Relaxed structures from a DFT study of Si substituting for Ru at the coincidence interface of RuAl(110) with Ta-terminated WC-type TaN(0001)

They can include metastable forms and reference structures, such as a clean host or a free molecule. Learned potentials proposed many of the starting structures, and made any amorphous part.

A periodic cell (Al72N60Ru71SiTa80), relaxed in r2SCAN with the first 64 atoms held:
284
Lattice="5.9655 8.4365 0 -11.931 8.4365 0 0.6049 -0.4314 24.0188" pbc="T T T"
Ru -0.198 3.877 0.05
Ru 2.674 3.873 0.046
Ru -9.371 7.977 0.029
Ru 2.785 8.096 0.05
Ru 5.657 8.091 0.046
Ru -6.388 12.195 0.029
Ru -3.021 3.96 0.136
Ru -6.536 7.944 0.085
Ru -0.039 8.178 0.136
Ru -3.553 12.163 0.085
Al -7.869 5.762 0.229
Al -4.887 9.981 0.229
Al 1.196 1.733 0.281
Al -4.742 5.963 0.293
Al 4.179 5.951 0.281
Al -1.648 6.105 0.28
Al -1.759 10.181 0.293
Al 1.334 10.323 0.28
Al -1.744 1.773 0.514
Al 1.239 5.992 0.514
Al -7.832 10.123 0.498
Al -4.849 14.341 0.498
N -7.121 5.087 20.329
N -4.138 9.305 20.329
N 0.288 2.91 20.411
N 2.993 4.179 20.408
N -2.124 4.574 20.388
N 0.577 5.854 20.417
N -4.454 6.329 20.361
N -9.497 6.762 20.38
N 3.271 7.128 20.411
N -1.829 7.568 20.38
N -6.803 8.029 20.374
N 5.976 8.397 20.408
N 0.858 8.792 20.388
N -9.223 9.69 20.395
N 3.56 10.072 20.417
N -1.472 10.547 20.361
N -6.514 10.981 20.38
N 1.154 11.786 20.38
N -3.82 12.247 20.374
N -6.24 13.908 20.395
Ta -5.48 4.962 21.841
Ta -7.744 6.663 21.811
Ta -5.074 7.925 21.828
Ta -2.498 9.18 21.841
Ta -4.761 10.881 21.811
Ta -2.091 12.143 21.828
Ta -0.699 1.495 21.908
Ta 2.005 2.802 21.868
Ta -3.192 3.158 21.86
Ta -0.463 4.375 21.855
Ta 2.284 5.713 21.908
Ta -2.798 6.119 21.855
Ta 4.987 7.02 21.868
Ta -0.21 7.376 21.86
Ta -10.173 8.265 21.854
Ta 2.52 8.593 21.855
Ta -7.499 9.578 21.879
Ta 0.185 10.337 21.855
Ta -7.19 12.484 21.854
Ta -4.517 13.796 21.879
Ru -2.602 7.623 24.012
Ru 0.381 11.841 24.012
Al -4.738 3.881 2.286
Al 1.216 3.879 2.341
Ru -6.283 5.93 2.284
Ru -3.247 5.979 2.319
Al -10.758 8.019 2.34
Al -4.783 8.023 2.269
Al -1.751 8.101 2.288
Ru -6.261 10.118 2.335
Ru -3.296 10.147 2.282
Ru -0.259 10.195 2.321
Al -7.779 12.236 2.322
Al -4.811 12.248 2.335
Al -1.795 12.243 2.265
Ru -3.279 14.343 2.337
Ru -0.247 1.739 2.408
Al -1.746 3.864 2.358
Ru -0.292 5.989 2.381
Ru 2.739 5.963 2.41
Al -7.814 8.033 2.364
Al 1.26 8.079 2.392
Al 4.196 8.096 2.363
Ru -9.308 10.158 2.389
Ru 2.692 10.199 2.387
Ru -6.324 14.381 2.391
Ru 2.69 3.843 4.448
Ru -3.277 3.851 4.45
Ru -0.335 3.856 4.409
Al -4.769 5.946 4.436
Ru -6.258 8.041 4.418
Ru -9.256 8.06 4.446
Ru -3.273 8.054 4.404
Al -4.762 10.147 4.448
Al -1.783 10.16 4.435
Ru -6.24 12.266 4.378
Ru -3.261 12.258 4.408
Ru -0.289 12.271 4.41
Al -1.787 1.729 4.516
Al 1.191 1.736 4.539
Al -7.75 5.937 4.453
Al -1.79 5.969 4.503
Al 1.202 5.956 4.513
Al 4.172 5.957 4.547
Ru -0.283 8.07 4.455
Ru 2.688 8.058 4.492
Ru 5.674 8.057 4.47
Al -7.751 10.158 4.468
Al 1.202 10.175 4.508
Al -4.762 14.38 4.469
Al 1.057 3.845 6.382
Al -7.618 12.281 6.391
Al -4.76 8.038 6.524
Al -1.793 8.049 6.543
Al -7.764 8.064 6.508
Al -4.766 12.267 6.479
Al -1.788 12.259 6.535
Ru -0.301 1.738 6.623
Al -4.77 3.825 6.553
Al -1.78 3.851 6.59
Ru -6.269 5.931 6.554
Ru -3.284 5.931 6.591
Ru -0.288 5.97 6.628
Al 4.164 8.048 6.575
Al -10.706 8.08 6.56
Al 1.208 8.058 6.615
Ru -6.256 10.152 6.57
Ru -3.284 10.151 6.55
Ru -0.3 10.153 6.588
Ru 2.697 10.174 6.632
Ru -6.238 14.393 6.597
Ru -3.272 14.379 6.569
Ru 2.675 5.827 6.733
Ru -9.225 10.301 6.676
Si 2.641 3.859 8.321
Al -4.824 5.903 8.647
Ru -6.294 8.013 8.622
Al -1.872 10.156 8.64
Ru -6.303 12.268 8.618
Ru -3.368 12.264 8.633
Al 1.226 1.667 8.687
Ru -3.266 3.835 8.739
Ru -0.098 3.875 8.709
Al -7.768 5.899 8.673
Al -1.77 5.918 8.747
Al 4.276 6.037 8.699
Ru -3.274 8.001 8.672
Ru -9.191 8.066 8.663
Ru -0.337 8.093 8.741
Ru 2.723 8.088 8.747
Ru 5.681 8.095 8.67
Al -7.682 10.107 8.707
Al -4.783 10.117 8.673
Al 1.196 10.151 8.745
Ru -0.299 12.224 8.68
Al -4.751 14.412 8.69
Al -1.739 1.788 8.763
Al 1.168 6.097 8.794
Al -4.831 8.01 10.517
Al -1.88 12.241 10.512
Al -7.801 12.323 10.515
Al -10.716 8.061 10.553
Al -1.724 3.863 10.724
Al -7.695 8.024 10.744
Al -4.788 12.279 10.736
Al -4.87 3.65 10.783
Al 1.377 4.006 10.788
Al -1.893 7.868 10.79
Al 1.185 8.132 10.751
Al 4.351 8.243 10.781
Ru -0.011 1.872 10.917
Ru -3.541 5.834 10.929
Ru -0.593 10.079 10.934
Ru -6.377 5.844 10.99
Ru -0.191 5.94 11.027
Ru 2.927 6.145 10.962
Ru -9.13 10.132 11.03
Ru -3.417 10.086 10.991
Ru -6.291 10.21 10.961
Ru 2.785 10.174 11.042
Ru -6.203 14.391 10.964
Ru -3.291 14.415 10.981
Ta -7.267 12.468 13.145
Ta -0.792 1.472 13.222
Ta 1.922 2.697 13.22
Ta -3.085 3.265 13.207
Ta -0.406 4.429 13.208
Ta -5.353 4.968 13.222
Ta 2.184 5.693 13.231
Ta -2.682 6.228 13.209
Ta -7.788 6.585 13.185
Ta 4.915 6.912 13.21
Ta -0.105 7.482 13.214
Ta -5.113 7.897 13.151
Ta -10.249 8.254 13.165
Ta 2.573 8.654 13.21
Ta -2.373 9.191 13.222
Ta -7.543 9.554 13.182
Ta 0.303 10.44 13.207
Ta -4.808 10.805 13.178
Ta -2.122 12.114 13.151
Ta -4.565 13.782 13.176
N -7.107 5.079 14.649
N -6.835 8.011 14.643
N -4.126 9.3 14.646
N -6.551 10.939 14.637
N -3.851 12.233 14.635
N -6.274 13.883 14.648
N -3.568 15.156 14.642
N 0.262 2.884 14.685
N -4.732 3.39 14.709
N 2.966 4.169 14.66
N -2.066 4.63 14.692
N 0.556 5.871 14.69
N -4.414 6.341 14.654
N 3.247 7.101 14.684
N -1.751 7.611 14.71
N 5.948 8.391 14.66
N 0.917 8.848 14.694
N -9.256 9.668 14.654
N 3.542 10.089 14.685
N -1.43 10.559 14.654
Ta -0.706 1.502 16.103
Ta 1.981 2.776 16.093
Ta -3.07 3.218 16.102
Ta -0.399 4.463 16.103
Ta -5.442 4.926 16.087
Ta 2.278 5.721 16.105
Ta -2.76 6.184 16.094
Ta -7.836 6.608 16.066
Ta 4.964 6.993 16.09
Ta -0.088 7.436 16.104
Ta -5.143 7.881 16.055
Ta -10.242 8.264 16.069
Ta 2.585 8.68 16.103
Ta -2.46 9.145 16.086
Ta -7.547 9.545 16.072
Ta 0.223 10.402 16.094
Ta -4.853 10.827 16.063
Ta -2.16 12.099 16.055
Ta -7.259 12.483 16.064
Ta -4.564 13.763 16.07
N 0.294 2.911 17.544
N 2.987 4.185 17.536
N -2.083 4.614 17.538
N -7.141 5.061 17.504
N 0.597 5.868 17.546
N -4.456 6.33 17.515
N 3.278 7.129 17.544
N -1.779 7.58 17.532
N -6.838 8.017 17.507
N 5.969 8.404 17.536
N 0.9 8.832 17.539
N -4.158 9.28 17.504
N -9.236 9.676 17.524
N 3.58 10.086 17.545
N -1.474 10.548 17.515
N -6.551 10.956 17.511
N 1.204 11.798 17.532
N -3.855 12.236 17.506
N -6.253 13.895 17.522
N -3.569 15.173 17.513
Ta -7.831 6.616 18.94
Ta -5.144 7.881 18.942
Ta -4.848 10.834 18.939
Ta -2.162 12.099 18.942
Ta -0.701 1.506 18.998
Ta 1.992 2.782 18.978
Ta -3.088 3.195 18.978
Ta -0.405 4.46 18.984
Ta -5.451 4.919 18.954
Ta 2.282 5.724 18.998
Ta -2.779 6.163 18.966
Ta 4.975 6.999 18.977
Ta -0.106 7.413 18.978
Ta -10.228 8.283 18.966
Ta 2.578 8.678 18.984
Ta -2.468 9.138 18.954
Ta -7.534 9.562 18.969
Ta 0.203 10.381 18.967
Ta -7.245 12.501 18.965
Ta -4.551 13.78 18.968

A periodic cell (Al72N60Ru71SiTa80), relaxed in r2SCAN with the first 64 atoms held:
284
Lattice="5.9655 8.4365 0 -11.931 8.4365 0 0.6049 -0.4314 24.0188" pbc="T T T"
Ru -0.198 3.877 0.05
Ru 2.674 3.873 0.046
Ru -9.371 7.977 0.029
Ru 2.785 8.096 0.05
Ru 5.657 8.091 0.046
Ru -6.388 12.195 0.029
Ru -3.021 3.96 0.136
Ru -6.536 7.944 0.085
Ru -0.039 8.178 0.136
Ru -3.553 12.163 0.085
Al -7.869 5.762 0.229
Al -4.887 9.981 0.229
Al 1.196 1.733 0.281
Al -4.742 5.963 0.293
Al 4.179 5.951 0.281
Al -1.648 6.105 0.28
Al -1.759 10.181 0.293
Al 1.334 10.323 0.28
Al -1.744 1.773 0.514
Al 1.239 5.992 0.514
Al -7.832 10.123 0.498
Al -4.849 14.341 0.498
N -7.121 5.087 20.329
N -4.138 9.305 20.329
N 0.288 2.91 20.411
N 2.993 4.179 20.408
N -2.124 4.574 20.388
N 0.577 5.854 20.417
N -4.454 6.329 20.361
N -9.497 6.762 20.38
N 3.271 7.128 20.411
N -1.829 7.568 20.38
N -6.803 8.029 20.374
N 5.976 8.397 20.408
N 0.858 8.792 20.388
N -9.223 9.69 20.395
N 3.56 10.072 20.417
N -1.472 10.547 20.361
N -6.514 10.981 20.38
N 1.154 11.786 20.38
N -3.82 12.247 20.374
N -6.24 13.908 20.395
Ta -5.48 4.962 21.841
Ta -7.744 6.663 21.811
Ta -5.074 7.925 21.828
Ta -2.498 9.18 21.841
Ta -4.761 10.881 21.811
Ta -2.091 12.143 21.828
Ta -0.699 1.495 21.908
Ta 2.005 2.802 21.868
Ta -3.192 3.158 21.86
Ta -0.463 4.375 21.855
Ta 2.284 5.713 21.908
Ta -2.798 6.119 21.855
Ta 4.987 7.02 21.868
Ta -0.21 7.376 21.86
Ta -10.173 8.265 21.854
Ta 2.52 8.593 21.855
Ta -7.499 9.578 21.879
Ta 0.185 10.337 21.855
Ta -7.19 12.484 21.854
Ta -4.517 13.796 21.879
Ru -2.602 7.623 24.012
Ru 0.381 11.841 24.012
Al -4.736 3.881 2.289
Ru -6.279 5.931 2.281
Ru -3.238 5.972 2.317
Al -10.754 8.017 2.336
Al -4.774 8.022 2.269
Al -1.752 8.099 2.287
Ru -6.261 10.116 2.33
Ru -3.296 10.151 2.277
Ru -0.253 10.191 2.316
Al -7.769 12.235 2.336
Al -1.788 12.24 2.27
Ru -3.277 14.334 2.333
Ru -0.245 1.735 2.406
Al -1.716 3.861 2.389
Al 1.214 3.877 2.357
Ru -0.285 5.988 2.384
Ru 2.742 5.956 2.409
Al -7.813 8.029 2.362
Al 1.269 8.079 2.389
Al 4.196 8.096 2.359
Ru -9.305 10.162 2.387
Ru 2.697 10.206 2.385
Al -4.832 12.249 2.363
Ru -6.323 14.381 2.39
Al -7.748 5.93 4.448
Al -4.757 5.943 4.431
Ru -9.257 8.044 4.435
Ru -6.248 8.031 4.411
Ru -3.261 8.051 4.407
Ru -0.277 8.066 4.449
Al -7.745 10.147 4.448
Al -4.762 10.146 4.432
Al -1.766 10.162 4.413
Ru -6.273 12.265 4.439
Ru -3.264 12.252 4.41
Ru -0.278 12.274 4.412
Al -1.768 1.741 4.51
Al 1.183 1.735 4.518
Ru -3.262 3.848 4.453
Ru 2.698 3.84 4.462
Ru -0.283 3.858 4.479
Al -1.777 5.958 4.5
Al 1.215 5.96 4.51
Al 4.179 5.953 4.54
Ru 2.701 8.075 4.483
Ru 5.679 8.052 4.465
Al 1.207 10.178 4.5
Al -4.759 14.364 4.461
Ru -6.256 5.926 6.547
Al -7.753 8.046 6.491
Al -4.758 8.035 6.521
Al -1.771 8.035 6.544
Ru -3.253 10.142 6.514
Ru -9.233 10.185 6.547
Ru -6.248 10.151 6.542
Al -4.761 12.255 6.497
Al -1.775 12.26 6.525
Ru -0.288 1.742 6.616
Al -4.756 3.822 6.552
Al -1.775 3.845 6.608
Al 1.207 3.856 6.57
Ru -3.273 5.93 6.588
Ru -0.278 5.955 6.62
Ru 2.692 5.959 6.623
Al -10.709 8.062 6.56
Al 1.205 8.064 6.609
Al 4.191 8.063 6.575
Ru -0.291 10.152 6.582
Ru 2.706 10.171 6.622
Al -7.723 12.285 6.569
Ru -6.223 14.381 6.584
Ru -3.269 14.367 6.567
Al 1.291 1.747 8.647
Al -4.825 5.895 8.637
Al 4.261 5.986 8.636
Ru -6.311 8.054 8.644
Al -4.721 10.093 8.554
Al -1.854 10.133 8.626
Al -7.765 10.182 8.555
Ru -3.327 12.248 8.628
Ru -3.285 3.81 8.748
Ru -0.235 3.856 8.73
Ru 2.736 3.88 8.719
Al -7.752 5.901 8.666
Al -1.774 5.899 8.741
Ru -3.267 7.992 8.663
Ru -9.172 8.062 8.656
Ru -0.318 8.053 8.747
Ru 2.728 8.09 8.739
Ru 5.699 8.091 8.677
Al 1.19 10.128 8.743
Ru -6.205 12.21 8.741
Ru -0.29 12.212 8.67
Al -4.739 14.404 8.686
Al -1.735 1.766 8.757
Al 1.22 5.997 8.753
Al -4.793 7.896 10.501
Al -10.687 8.073 10.547
Al -1.84 12.242 10.511
Si -7.736 12.472 10.503
Al -1.726 3.832 10.74
Al 1.202 8.101 10.745
Al -4.889 3.626 10.787
Al 1.329 4.018 10.786
Al -1.903 7.841 10.788
Al -7.764 8.025 10.771
Al 4.349 8.204 10.771
Al -6.237 10.243 10.848
Al -4.618 12.347 10.777
Ru 0.064 1.841 10.926
Ru -3.521 5.784 10.931
Ru 2.948 6.078 10.918
Ru -0.648 10.053 10.935
Ru -6.372 5.864 10.979
Ru -0.217 5.946 11.042
Ru -3.549 10.055 10.987
Ru 2.792 10.156 11.037
Ru -8.939 10.302 10.993
Ru -6.175 14.349 10.976
Ru -3.269 14.444 10.982
Ta -2.146 12.126 13.139
Ta -7.3 12.443 13.095
Ta -0.794 1.465 13.204
Ta 1.92 2.711 13.218
Ta -3.093 3.264 13.206
Ta -0.413 4.426 13.21
Ta -5.356 4.964 13.215
Ta 2.157 5.704 13.214
Ta -2.683 6.224 13.209
Ta -7.776 6.591 13.189
Ta 4.905 6.914 13.215
Ta -0.116 7.494 13.21
Ta -5.12 7.9 13.155
Ta -10.232 8.267 13.159
Ta 2.571 8.647 13.203
Ta -2.392 9.189 13.214
Ta -7.546 9.571 13.231
Ta 0.285 10.439 13.202
Ta -4.841 10.817 13.23
Ta -4.574 13.777 13.186
N 2.952 4.172 14.641
N -7.111 5.076 14.647
N -6.837 8.013 14.65
N 5.945 8.389 14.649
N -1.443 10.557 14.648
N -3.862 12.23 14.643
N -6.279 13.893 14.644
N -3.568 15.158 14.636
N 0.263 2.883 14.681
N -4.74 3.388 14.703
N -2.072 4.628 14.691
N 0.549 5.874 14.689
N -4.421 6.345 14.65
N 3.239 7.101 14.675
N -1.759 7.615 14.707
N 0.91 8.85 14.689
N -4.138 9.296 14.655
N -9.251 9.665 14.657
N 3.54 10.088 14.678
N -6.562 10.949 14.661
Ta -0.708 1.503 16.097
Ta 1.978 2.776 16.091
Ta -3.074 3.216 16.098
Ta -0.404 4.463 16.102
Ta -5.447 4.925 16.084
Ta 2.271 5.723 16.098
Ta -2.766 6.185 16.092
Ta -7.84 6.607 16.068
Ta 4.96 6.995 16.086
Ta -0.093 7.437 16.101
Ta -5.147 7.88 16.061
Ta -10.246 8.265 16.066
Ta 2.58 8.682 16.099
Ta -2.465 9.147 16.085
Ta -7.55 9.547 16.086
Ta 0.217 10.402 16.09
Ta -4.859 10.829 16.078
Ta -2.164 12.099 16.053
Ta -7.266 12.488 16.061
Ta -4.569 13.765 16.072
N 0.291 2.911 17.542
N 2.984 4.188 17.531
N -2.087 4.613 17.537
N -7.143 5.06 17.504
N 0.594 5.869 17.543
N -4.459 6.329 17.515
N 3.274 7.13 17.54
N -1.782 7.581 17.53
N -6.841 8.017 17.511
N 5.966 8.404 17.532
N 0.897 8.832 17.536
N -4.16 9.28 17.508
N -9.241 9.677 17.526
N 3.578 10.086 17.541
N -1.477 10.549 17.513
N -6.556 10.96 17.517
N 1.201 11.797 17.529
N -3.857 12.237 17.509
N -6.258 13.896 17.52
N -3.572 15.174 17.512
Ta -7.832 6.616 18.941
Ta -5.145 7.881 18.945
Ta -4.849 10.835 18.944
Ta -2.163 12.1 18.942
Ta -0.703 1.506 18.996
Ta 1.99 2.782 18.977
Ta -3.09 3.194 18.976
Ta -0.407 4.46 18.983
Ta -5.452 4.919 18.953
Ta 2.28 5.725 18.996
Ta -2.781 6.162 18.966
Ta 4.973 7 18.976
Ta -0.107 7.413 18.977
Ta -10.23 8.283 18.966
Ta 2.576 8.678 18.982
Ta -2.469 9.138 18.954
Ta -7.536 9.563 18.973
Ta 0.202 10.381 18.965
Ta -7.248 12.503 18.965
Ta -4.553 13.781 18.969

A slab (Al72N60Ru71SiTa80), relaxed in r2SCAN with the first 64 atoms held:
284
Lattice="5.9655 8.4365 0 -11.931 8.4365 0 0 0 34.61" pbc="T T F"
N -7.121 5.087 13.635
N -4.138 9.305 13.635
N 0.288 2.91 13.717
N -2.124 4.574 13.695
N 0.577 5.854 13.723
N -4.454 6.329 13.667
N -9.497 6.762 13.686
N 3.271 7.128 13.717
N -1.829 7.568 13.686
N -6.803 8.029 13.68
N 0.858 8.792 13.695
N -9.223 9.69 13.701
N 3.56 10.072 13.723
N -1.472 10.547 13.667
N -6.514 10.981 13.686
N 1.154 11.786 13.686
N -3.82 12.247 13.68
N -8.938 12.615 13.714
N -6.24 13.908 13.701
N -5.955 16.833 13.714
Ta -5.48 4.962 15.148
Ta -7.744 6.663 15.117
Ta -5.074 7.925 15.134
Ta -2.498 9.18 15.148
Ta -4.761 10.881 15.117
Ta -2.091 12.143 15.134
Ta -0.699 1.495 15.214
Ta -3.192 3.158 15.166
Ta -0.463 4.375 15.161
Ta 2.284 5.713 15.214
Ta -2.798 6.119 15.161
Ta -0.21 7.376 15.166
Ta -10.173 8.265 15.16
Ta 2.52 8.593 15.161
Ta -7.499 9.578 15.185
Ta 0.185 10.337 15.161
Ta -9.926 11.238 15.174
Ta -7.19 12.484 15.16
Ta -4.517 13.796 15.185
Ta -6.944 15.456 15.174
Ru -2.602 7.623 17.318
Ru 0.381 11.841 17.318
Ru 0.407 3.446 17.375
Ru -8.766 7.546 17.354
Ru -5.931 7.513 17.41
Ru 3.39 7.664 17.375
Ru -2.948 11.731 17.41
Ru -5.783 11.764 17.354
Ru -8.652 11.877 17.371
Ru -5.669 16.095 17.371
Ru -2.416 3.528 17.461
Ru 0.566 7.746 17.461
Al -7.264 5.331 17.554
Al -4.137 5.532 17.618
Al -1.043 5.674 17.604
Al -4.282 9.549 17.554
Al -10.13 9.738 17.606
Al -1.155 9.75 17.618
Al 1.939 9.892 17.604
Al -7.148 13.956 17.606
Al -1.139 1.342 17.839
Al 1.844 5.56 17.839
Al -7.227 9.692 17.823
Al -4.244 13.91 17.823
Si -3.734 4.782 4.602
Ta -0.684 1.506 6.526
Ta -3.055 3.158 6.496
Ta -0.368 4.467 6.522
Ta -5.512 4.901 6.48
Ta 2.295 5.732 6.522
Ta -2.746 6.204 6.495
Ta -7.866 6.593 6.506
Ta -0.087 7.433 6.518
Ta -5.177 7.876 6.503
Ta -10.229 8.29 6.508
Ta 2.607 8.673 6.52
Ta -2.471 9.125 6.506
Ta -7.547 9.557 6.511
Ta 0.189 10.354 6.511
Ta -4.875 10.812 6.502
Ta -9.929 11.236 6.523
Ta -2.202 12.082 6.5
Ta -7.251 12.502 6.521
Ta -4.572 13.77 6.51
Ta -6.949 15.445 6.521
N -4.47 6.313 7.95
N 0.31 2.93 7.989
N -2.076 4.611 7.963
N 0.609 5.874 7.986
N 3.288 7.145 7.992
N -1.77 7.585 7.977
N -6.852 8.009 7.969
N 0.898 8.825 7.981
N -4.173 9.27 7.965
N -9.239 9.687 7.984
N 3.593 10.076 7.987
N -1.486 10.521 7.968
N -6.555 10.957 7.982
N 1.196 11.78 7.955
N -3.87 12.222 7.972
N -8.939 12.635 7.994
N -1.206 13.484 7.965
N -6.256 13.905 7.989
N -3.572 15.175 7.978
N -5.957 16.853 7.991
Ta -0.688 1.524 9.403
Ta -3.075 3.208 9.382
Ta -0.391 4.473 9.396
Ta -5.457 4.905 9.365
Ta 2.295 5.742 9.404
Ta -2.775 6.165 9.375
Ta -7.843 6.602 9.377
Ta -0.09 7.426 9.394
Ta -5.158 7.864 9.372
Ta -10.231 8.283 9.391
Ta 2.591 8.69 9.399
Ta -2.476 9.125 9.378
Ta -7.545 9.553 9.387
Ta 0.208 10.384 9.381
Ta -4.86 10.82 9.377
Ta -9.934 11.23 9.401
Ta -2.176 12.081 9.374
Ta -7.248 12.501 9.396
Ta -4.563 13.771 9.387
Ta -6.951 15.448 9.4
N 0.299 2.923 10.847
N -2.089 4.609 10.828
N -7.142 5.054 10.808
N 0.6 5.872 10.844
N -4.462 6.311 10.811
N 3.282 7.14 10.848
N -1.785 7.569 10.823
N -6.844 8.014 10.819
N 0.896 8.828 10.833
N -4.161 9.273 10.812
N -9.232 9.688 10.839
N 3.582 10.092 10.841
N -1.479 10.532 10.816
N -6.551 10.957 10.83
N 1.199 11.789 10.819
N -3.862 12.232 10.82
N -8.943 12.636 10.848
N -6.249 13.906 10.84
N -3.568 15.176 10.828
N -5.959 16.854 10.845
Ta -5.145 7.876 12.25
Ta -0.701 1.512 12.304
Ta -3.09 3.195 12.275
Ta -0.406 4.463 12.286
Ta -5.453 4.913 12.253
Ta 2.282 5.729 12.305
Ta -2.782 6.158 12.265
Ta -7.83 6.614 12.25
Ta -0.108 7.412 12.278
Ta -10.227 8.288 12.278
Ta 2.577 8.681 12.287
Ta -2.47 9.131 12.257
Ta -7.533 9.563 12.282
Ta 0.201 10.377 12.267
Ta -4.848 10.832 12.251
Ta -9.938 11.225 12.287
Ta -2.162 12.095 12.251
Ta -7.244 12.506 12.279
Ta -4.55 13.782 12.282
Ta -6.955 15.443 12.287
Al -4.136 3.45 19.611
Ru -5.679 5.505 19.608
Ru -2.642 5.545 19.635
Al -4.175 7.594 19.601
Al -1.156 7.669 19.61
Ru -2.698 9.723 19.605
Ru 0.341 9.764 19.637
Al -1.194 11.812 19.602
Ru 0.361 1.3 19.729
Al -1.115 3.43 19.717
Al 1.816 3.441 19.679
Ru 3.345 5.52 19.73
Ru 0.317 5.557 19.704
Al -10.143 7.586 19.668
Al -7.212 7.596 19.698
Al 1.869 7.649 19.716
Al 4.798 7.66 19.68
Ru -8.698 9.727 19.713
Ru -5.661 9.683 19.664
Ru 3.3 9.775 19.702
Al -7.161 11.803 19.669
Al -4.23 11.815 19.697
Ru -5.716 13.946 19.715
Ru -2.679 13.9 19.665
Ru -2.667 7.631 21.742
Al -1.184 9.738 21.744
Ru 0.318 11.849 21.742
Al -1.168 1.313 21.815
Ru -2.673 3.418 21.774
Ru 0.325 3.425 21.804
Al -7.148 5.499 21.772
Al -4.155 5.52 21.75
Al -1.196 5.527 21.806
Al 1.822 5.532 21.811
Ru -8.652 7.605 21.787
Ru -5.654 7.609 21.763
Ru 0.307 7.636 21.773
Ru 3.308 7.646 21.805
Al -7.153 9.715 21.791
Al -4.158 9.719 21.775
Al 1.8 9.746 21.802
Ru -8.634 11.839 21.793
Ru -5.67 11.825 21.785
Ru -2.674 11.825 21.764
Al -4.171 13.932 21.791
Ru -5.65 16.056 21.791
Al -10.131 9.734 21.85
Al -7.147 13.954 21.853
Ru 0.307 1.302 23.924
Al -4.163 3.41 23.881
Al -1.187 3.42 23.899
Al 1.812 3.406 23.904
Ru -5.652 5.514 23.875
Ru -2.679 5.518 23.923
Ru 0.318 5.523 23.899
Ru 3.297 5.519 23.93
Al -10.133 7.624 23.9
Al -7.148 7.615 23.879
Al -4.153 7.62 23.871
Al -1.19 7.62 23.88
Al 1.803 7.635 23.89
Al 4.795 7.627 23.904
Ru -8.629 9.727 23.917
Ru -5.654 9.724 23.892
Ru -2.667 9.734 23.886
Ru 0.301 9.736 23.888
Ru 3.298 9.74 23.912
Al -7.145 11.838 23.9
Al -4.165 11.831 23.879
Al -1.177 11.842 23.863
Ru -5.647 13.946 23.926
Ru -2.68 13.944 23.896
Al -1.168 1.295 26.022
Ru -2.671 3.416 26.041
Ru 0.315 3.415 25.99
Al -7.152 5.51 25.976
Al -4.183 5.513 25.989
Al -1.165 5.517 25.995
Al 1.805 5.519 26.006
Ru -8.636 7.619 25.987
Ru -5.656 7.613 25.97
Ru -2.678 7.618 26.026
Ru 0.307 7.622 25.98
Ru 3.298 7.63 25.989
Al -10.125 9.734 26.015
Al -7.14 9.729 26.005
Al -4.177 9.734 25.994
Al -1.171 9.737 26.001
Al 1.788 9.73 26.006
Ru -8.631 11.842 25.998
Ru -5.654 11.838 25.99
Ru -2.675 11.835 25.97
Ru 0.308 11.847 25.971
Al -4.159 13.947 26.026
Al -7.141 13.954 26.036
Ru -5.648 16.061 26.002
Al -4.235 7.657 28.049
Ru 0.332 1.268 28.115
Al -4.221 3.369 28.054
Al -1.111 3.362 28.062
Al 1.808 3.382 28.076
Ru -5.696 5.503 28.061
Ru 0.343 5.523 28.077
Ru 3.274 5.518 28.113
Al -10.109 7.604 28.084
Al -7.146 7.646 28.062
Al 4.778 7.616 28.084
Al -1.137 7.653 28.054
Al 1.816 7.656 28.069
Ru -8.63 9.731 28.104
Ru -2.688 9.698 28.081
Ru 0.307 9.729 28.11
Ru -5.666 9.756 28.1
Ru 3.301 9.762 28.096
Al -4.149 11.847 28.07
Al -1.199 11.8 28.058
Al -7.151 11.862 28.085
Ru -5.647 13.948 28.121
Ru -2.643 13.943 28.098
